Relaxed surfaces of Zr11N10Hg4 (P-3m1)

Miller indices refer to the conventional cell with roughly a = 3.2 Å, c = 38.1 Å. A slab's termination, or an adsorbate's site, needn't be the most stable one. Unless it was free, the lattice is the bulk crystal's, which may come from another functional.

A (0001) slab (4 Hg, 10 N and 11 Zr atoms), relaxed in PBEsol with the first 21 atoms held:
25
Lattice="3.2305 0 0 -1.6152 2.7977 0 0 0 50.5908" pbc="T T F"
Zr 1.615 0.933 12.267
N 0 0 13.484
Zr 0 1.865 14.784
N 1.615 0.933 16.122
Zr 0 0 17.449
N 0 1.865 18.74
Zr 1.615 0.933 20.044
N 0 0 21.364
Zr 0 1.865 22.677
N 1.615 0.933 23.985
Zr 0 0 25.295
N 0 1.865 26.606
Zr 1.615 0.933 27.913
N 0 0 29.226
Zr 0 1.865 30.546
N 1.615 0.933 31.851
Zr 0 0 33.141
N 0 1.865 34.469
Zr 1.615 0.933 35.807
N 0 0 37.107
Zr 0 1.865 38.324
Hg 1.615 0.933 7.344
Hg 0 1.865 9.889
Hg 1.615 0.933 40.702
Hg 0 1.865 43.246

A (01-13) slab (16 Hg, 40 N and 44 Zr atoms), relaxed in PBEsol with the first 38 atoms held:
100
Lattice="3.2305 0 0 -1.6152 38.8826 0 0 0 25.7073" pbc="T T F"
N 0 37.402 10.86
Zr 0 10.666 11.04
N 1.615 32.079 11.082
Zr 1.615 5.329 11.265
Hg 0 18.181 11.289
N 0 26.746 11.306
Zr 0 0 11.488
N 1.615 12.137 11.67
Hg 1.615 20.702 11.687
Zr 0 33.554 11.711
N 0 6.803 11.894
Zr 1.615 28.216 11.936
N 1.615 1.481 12.115
Zr 0 13.526 12.318
N 1.615 35.044 12.336
Zr 1.615 8.265 12.526
N 0 29.724 12.557
Zr 0 2.959 12.744
Hg 1.615 16.049 12.715
Hg 1.615 23.437 12.992
Zr 0 36.528 12.963
N 0 9.763 13.15
Zr 1.615 31.222 13.181
N 1.615 4.442 13.371
Zr 0 25.96 13.389
N 1.615 38.006 13.592
Zr 1.615 11.27 13.772
N 0 32.683 13.813
Zr 0 5.932 13.997
Hg 1.615 18.785 14.021
N 1.615 27.349 14.037
Zr 1.615 0.604 14.22
N 0 12.741 14.402
Hg 0 21.305 14.418
Zr 1.615 34.158 14.442
N 1.615 7.407 14.626
Zr 0 28.82 14.667
N 0 2.085 14.847
Hg 1.616 22.388 7.375
Zr 0 35.437 7.697
N 0 8.812 7.933
Zr 1.615 30.069 7.908
N 1.615 3.455 8.143
Zr 0.001 24.79 8.051
N 1.615 36.813 8.067
Hg 0 20.067 8.343
N 0 31.448 8.305
Zr 1.615 9.978 8.392
N 1.616 26.135 8.499
Zr 0 4.627 8.604
Hg 1.615 17.626 8.69
N 0 11.627 8.912
Zr 0 38.217 8.87
Zr 1.615 32.869 9.01
N 1.615 6.199 9.202
Zr 0 27.536 9.227
N 0 0.821 9.367
Zr 1.615 12.871 9.594
N 0 34.426 9.596
Zr 0 7.634 9.659
Hg -0.001 15.372 9.756
N 1.616 29.096 9.826
Zr 1.615 2.279 9.858
Hg 0 22.726 10.224
Zr 1.615 35.893 10.249
N 1.615 9.136 10.379
Zr 0 30.577 10.465
N 0 3.799 10.591
Zr 1.616 25.3 10.664
Zr 1.615 14.187 15.043
N 0 35.688 15.117
Zr 0 8.909 15.242
N 1.615 30.351 15.328
Zr 1.615 3.593 15.459
Hg 0 16.761 15.484
Zr 1.615 37.207 15.85
N 1.615 10.391 15.881
Hg 0.001 24.114 15.952
Zr 0 31.853 16.048
N 0 5.06 16.111
Zr 1.616 26.616 16.114
N 0 38.666 16.341
Zr 0 11.95 16.48
N 1.615 33.287 16.505
Zr 1.615 6.618 16.697
Zr 0 1.27 16.837
N 0 27.859 16.795
Hg 1.615 21.861 17.017
Zr 0 34.859 17.103
N 1.615 13.352 17.208
Zr 1.615 29.509 17.315
N 0 8.038 17.403
Hg 0 19.419 17.364
N 1.615 2.674 17.641
N 1.615 36.032 17.565
Zr -0.001 14.696 17.656
Zr 1.615 9.417 17.799
N 0 30.675 17.774
Zr 0 4.049 18.01
Hg 1.614 17.099 18.332

A (01-12) slab (16 Hg, 40 N and 44 Zr atoms), relaxed in PBEsol with the first 38 atoms held:
100
Lattice="3.2305 0 0 0 38.376 0 0 0 25.9156" pbc="T T F"
N 0 34.487 10.998
N 1.615 1.432 11.156
N 0 6.757 11.314
Zr 1.615 25.351 11.402
N 1.615 12.093 11.47
Hg 0 18.149 11.521
Zr 0 30.614 11.569
Zr 1.615 35.922 11.729
Zr 0 2.862 11.888
Zr 1.615 8.17 12.049
Hg 1.615 20.635 12.097
N 0 26.691 12.147
Zr 0 13.433 12.216
N 1.615 32.027 12.303
N 0 37.352 12.461
N 1.615 4.297 12.619
N 0 9.62 12.778
Hg 1.615 15.921 12.792
Zr 1.615 28.113 12.88
Zr 0 33.453 13.036
Zr 1.615 0.408 13.193
Zr 0 5.739 13.35
Zr 1.615 11.079 13.505
Hg 1.615 23.271 13.594
N 0 29.572 13.608
N 1.615 34.895 13.766
N 0 1.84 13.924
N 1.615 7.165 14.082
N 0 12.501 14.238
Zr 0 25.759 14.17
Hg 1.615 18.557 14.288
Zr 1.615 31.022 14.337
Zr 0 36.33 14.497
Zr 1.615 3.27 14.656
Zr 0 8.578 14.816
Hg 0 21.043 14.865
N 1.615 27.099 14.915
Zr 1.615 13.841 14.983
Zr 0 32.708 7.716
Zr 1.615 38.026 7.843
Hg 1.615 22.61 7.915
Zr 0 4.964 8.008
Zr 1.615 10.279 8.175
N 1.615 34.059 8.223
N 0 28.887 8.327
N 0 0.996 8.356
N 1.615 6.313 8.512
N 0 11.69 8.631
Zr 1.615 30.026 8.749
Hg 0 20.244 8.831
Zr 0 24.954 8.765
Hg 1.615 17.754 8.884
Zr 0 35.426 8.99
Zr 1.615 2.359 9.141
Zr 0 7.671 9.302
N 1.615 26.247 9.311
Zr 1.615 12.946 9.439
N 0 31.637 9.536
N 1.615 36.934 9.685
N 0 3.873 9.848
Hg 0 15.429 9.793
N 1.615 9.193 10.007
Zr 0 27.67 10.038
Zr 1.615 33.048 10.322
Zr 0 38.356 10.454
Zr 1.615 5.299 10.612
Zr 0 10.647 10.763
Hg 0 22.79 10.802
N 1.615 29.179 10.831
N 0 32.45 15.099
N 1.615 37.768 15.283
N 0 4.712 15.44
N 1.615 10.006 15.584
Hg 0 16.401 15.582
Zr 0 28.53 15.605
Zr 1.615 33.896 15.901
Zr 0 0.828 16.091
Zr 1.615 6.154 16.251
Zr 0 11.514 16.379
N 1.615 29.968 16.363
N 0 35.311 16.463
N 1.615 2.258 16.636
Hg 0 23.745 16.578
N 0 7.588 16.783
Zr 1.615 26.227 16.934
N 1.615 12.944 17.087
Zr 0 31.553 17.175
Zr 1.615 36.807 17.215
Zr 0 3.755 17.376
Zr 1.615 9.104 17.541
Hg 1.615 21.428 17.508
Zr 0 14.242 17.627
Hg 0 18.944 17.553
N 1.615 32.707 17.597
N 0 27.478 17.726
N 0 37.945 17.749
N 1.615 4.897 17.908
N 0 10.23 18.057
Zr 1.615 28.892 18.19
Hg 1.615 16.585 18.471

A (01-12) slab (16 Hg, 40 N and 44 Zr atoms), relaxed in PBEsol with the first 36 atoms held:
100
Lattice="3.2305 0 0 0 38.376 0 0 0 25.912" pbc="T T F"
N 0 4.705 10.999
N 1.615 10.027 11.157
Hg 0 16.329 11.171
Zr 0 28.521 11.26
Zr 1.615 33.861 11.415
Zr 0 0.816 11.572
Zr 1.615 6.147 11.729
Zr 0 11.487 11.885
Hg 0 23.679 11.973
N 1.615 29.98 11.987
N 0 35.303 12.145
N 1.615 2.248 12.304
N 0 7.573 12.461
Zr 1.615 26.167 12.549
N 1.615 12.909 12.618
Hg 0 18.965 12.668
Zr 0 31.43 12.716
Zr 1.615 36.738 12.876
Zr 0 3.678 13.036
Zr 1.615 8.986 13.196
Hg 1.615 21.451 13.244
N 0 27.506 13.294
Zr 0 14.249 13.363
N 1.615 32.842 13.451
N 0 38.167 13.608
N 1.615 5.113 13.767
N 0 10.435 13.925
Hg 1.615 16.737 13.939
Zr 1.615 28.929 14.027
Zr 0 34.269 14.183
Zr 1.615 1.224 14.34
Zr 0 6.555 14.497
Zr 1.615 11.895 14.652
Hg 1.615 24.087 14.741
N 0 30.388 14.755
N 1.615 35.711 14.913
Hg 1.615 20.748 7.488
Zr 0 2.933 7.716
Zr 1.615 8.251 7.843
Zr 0 13.531 7.977
N 0 26.887 8
N 1.615 4.288 8.214
Hg 1.615 16.012 8.236
N 1.615 32.246 8.167
N 0 37.486 8.321
N 0 9.598 8.355
Zr 1.615 28.083 8.551
Zr 1.615 0.265 8.744
Zr 0 33.384 8.702
Zr 0 5.647 8.99
Hg 1.615 23.282 9.032
Zr 1.615 10.982 9.136
N 0 29.561 9.253
N 1.615 34.885 9.441
N 0 1.85 9.537
Hg 1.615 18.532 9.602
Zr 0 25.738 9.631
N 1.615 7.157 9.687
N 0 12.487 9.843
Zr 1.615 30.978 9.815
Zr 0 36.284 10.009
Zr 1.615 3.265 10.315
Zr 0 8.575 10.448
Hg 0 21.011 10.478
N 1.615 27.075 10.458
Zr 1.615 13.836 10.589
N 0 32.409 10.63
N 1.615 37.744 10.819
N 0 2.672 15.093
N 1.615 8.006 15.282
Zr 0 26.58 15.323
Hg 1.615 19.405 15.434
N 0 13.341 15.454
Zr 1.615 31.841 15.464
Zr 0 37.15 15.597
Zr 1.615 4.131 15.903
Zr 0 9.437 16.097
N 1.615 27.928 16.069
N 0 33.259 16.225
Zr 1.615 14.678 16.281
Hg 0 21.883 16.31
N 1.615 0.19 16.375
N 0 5.531 16.471
N 1.615 10.855 16.659
Zr 0 29.433 16.776
Hg 0 17.134 16.88
Zr 1.615 34.769 16.922
Zr 0 1.775 17.168
Zr 1.615 7.031 17.21
Zr 0 12.332 17.361
N 1.615 2.93 17.591
N 1.615 30.818 17.557
N 0 8.17 17.745
Hg 0 24.404 17.676
N 0 36.127 17.698
N 1.615 13.528 17.912
Zr 1.615 26.884 17.935
Zr 0 32.164 18.069
Zr 1.615 37.483 18.196
Hg 0 19.667 18.424

A (01-11) slab (16 Hg, 40 N and 44 Zr atoms), relaxed in PBEsol with the first 38 atoms held:
100
Lattice="3.2305 0 0 -1.6152 38.0689 0 0 0 26.127" pbc="T T F"
Zr 1.615 8.03 11.092
Zr 1.615 32.969 11.124
Hg 0 18.021 11.291
N 1.615 4.126 11.38
N 1.615 29.057 11.413
Zr 0 13.267 11.641
Zr 1.615 0.206 11.668
Zr 1.615 25.213 11.696
N 0 9.423 11.924
Hg 1.615 20.459 12.046
N 0 34.354 11.957
Zr 0 5.511 12.213
Zr 0 30.45 12.245
Hg 1.615 15.707 12.396
N 0 1.581 12.502
N 0 26.495 12.536
Zr 1.615 10.826 12.756
Zr 1.615 35.732 12.791
N 1.615 6.88 13.047
N 1.615 31.805 13.08
Zr 1.615 2.954 13.336
Zr 1.615 27.86 13.371
N 0 12.191 13.591
N 0 37.105 13.625
Hg 1.615 22.979 13.731
Zr 0 8.236 13.882
Zr 0 33.175 13.914
Hg 1.615 18.227 14.081
N 0 4.332 14.17
N 0 29.263 14.203
Zr 1.615 13.473 14.431
Zr 0 0.411 14.459
Zr 0 25.418 14.486
N 1.615 9.629 14.714
N 1.615 34.56 14.747
Hg 0 20.664 14.836
Zr 1.615 5.717 15.003
Zr 1.615 30.655 15.035
N 1.615 31.564 7.772
Zr 1.615 27.469 7.922
Zr 1.615 2.602 7.98
Hg 1.615 22.663 8.121
N 0 11.939 8.232
N 0 36.809 8.303
Zr 0 32.674 8.385
Zr 0 7.892 8.465
N 0 3.915 8.573
Hg 1.615 17.824 8.609
N 0 28.776 8.624
Zr 1.615 12.983 8.799
Hg 0 20.281 8.847
Zr 1.615 37.93 8.81
Zr 0 25.045 8.864
N 1.615 9.161 9.114
N 1.615 34.123 9.221
Zr 1.615 30.188 9.328
Zr 1.615 5.227 9.441
Hg 0 15.47 9.385
N 1.615 1.386 9.714
N 1.615 26.277 9.745
Zr 0 10.577 9.901
Zr 0 35.484 9.895
N 0 6.682 10.237
N 0 31.58 10.237
Zr 0 2.742 10.591
Zr 0 27.628 10.594
N 1.615 11.996 10.749
N 1.615 36.885 10.813
Hg 0 22.757 10.953
Hg 0 15.929 15.174
N 1.615 1.801 15.315
N 1.615 26.689 15.378
Zr 0 11.058 15.534
Zr 0 35.944 15.536
N 0 7.106 15.89
N 0 32.004 15.89
Zr 0 3.202 16.232
Zr 0 28.109 16.226
N 1.615 12.409 16.382
N 1.615 37.3 16.413
Hg 0 23.215 16.742
Zr 1.615 33.459 16.686
Zr 1.615 8.497 16.799
N 1.615 4.563 16.906
N 1.615 29.525 17.013
Zr 1.615 0.755 17.317
Zr 0 13.641 17.263
Hg 0 18.405 17.28
Zr 1.615 25.703 17.328
N 0 9.909 17.503
Hg 1.615 20.862 17.518
N 0 34.77 17.554
Zr 0 6.012 17.742
Zr 0 30.793 17.662
N 0 1.877 17.824
N 0 26.747 17.895
Hg 1.615 16.023 18.006
Zr 1.615 36.083 18.147
Zr 1.615 11.217 18.205
N 1.615 7.122 18.355

A (01-11) slab (16 Hg, 40 N and 44 Zr atoms), relaxed in PBEsol with the first 41 atoms held:
100
Lattice="3.2305 0 0 -1.6152 38.0689 0 0 0 25.9046" pbc="T T F"
N 0 12.191 10.834
N 0 37.105 10.868
Hg 1.615 22.979 10.974
Zr 0 8.236 11.125
Zr 0 33.175 11.158
Hg 1.615 18.227 11.324
N 0 4.332 11.413
N 0 29.263 11.446
Zr 0 0.411 11.702
Zr 1.615 13.473 11.675
Zr 0 25.418 11.729
N 1.615 9.629 11.958
N 1.615 34.56 11.991
Hg 0 20.664 12.08
Zr 1.615 5.717 12.246
Zr 1.615 30.655 12.279
Hg 0 15.913 12.43
N 1.615 1.787 12.536
N 1.615 26.7 12.57
Zr 0 11.031 12.79
Zr 0 35.938 12.824
N 0 7.086 13.08
N 0 32.011 13.114
Zr 0 3.159 13.37
Zr 0 28.065 13.404
N 1.615 12.396 13.624
N 1.615 37.31 13.658
Hg 0 23.184 13.764
Zr 1.615 8.442 13.915
Zr 1.615 33.38 13.948
Hg 0 18.433 14.114
N 1.615 4.537 14.203
N 1.615 29.468 14.236
Zr 1.615 0.617 14.492
Zr 0 13.679 14.465
Zr 1.615 25.624 14.519
N 0 9.834 14.748
N 0 34.765 14.781
Hg 1.615 20.87 14.87
Zr 0 5.922 15.036
Zr 0 30.861 15.069
N 0 6.864 7.786
N 0 31.776 7.807
Zr 0 2.784 8.001
Zr 0 27.683 7.954
Hg 0 22.877 8.143
N 1.615 12.168 8.291
N 1.615 37.02 8.346
Zr 1.615 7.984 8.379
Zr 1.615 32.883 8.419
N 1.615 4.069 8.629
Hg 0.001 18.047 8.641
N 1.616 28.987 8.658
Zr 1.615 0.071 8.856
Zr 0 13.207 8.869
Hg 1.615 20.501 8.899
Zr 1.616 25.258 8.89
N 0 9.397 9.245
Zr 0 5.484 9.349
N 0 34.339 9.258
Hg 1.616 15.695 9.43
Zr 0 30.398 9.365
N 0 1.602 9.751
N 0 26.486 9.777
Zr 1.616 10.802 9.942
Zr 1.615 35.691 9.933
N 1.615 6.897 10.244
N 1.615 31.788 10.271
Zr 1.615 2.954 10.641
Zr 1.615 27.835 10.626
Hg 1.613 16.131 15.216
N 0 1.99 15.346
N 0 26.894 15.411
Zr 1.615 11.26 15.575
Zr 1.615 36.151 15.574
N 1.615 7.3 15.886
N 1.615 32.209 15.924
Zr 1.615 3.411 16.247
Zr 1.615 28.313 16.26
N 0 12.616 16.42
N 0 37.511 16.448
Zr 0 8.744 16.699
Zr 0 33.667 16.719
Hg 1.614 23.415 16.777
N -0.001 4.823 17.008
N -0.001 29.731 17.047
Zr 1.616 13.822 17.3
Hg 1.614 18.597 17.313
Zr 0 0.971 17.351
Zr -0.001 25.905 17.36
N 1.615 10.059 17.546
Hg -0.001 21.055 17.55
N 1.615 34.978 17.59
Zr 1.615 6.097 17.665
Zr 1.615 30.999 17.696
N 1.615 2.099 17.855
N 1.614 26.949 17.927
Hg 0 16.209 18.041
Zr 0 11.374 18.239
Zr 0 36.29 18.183
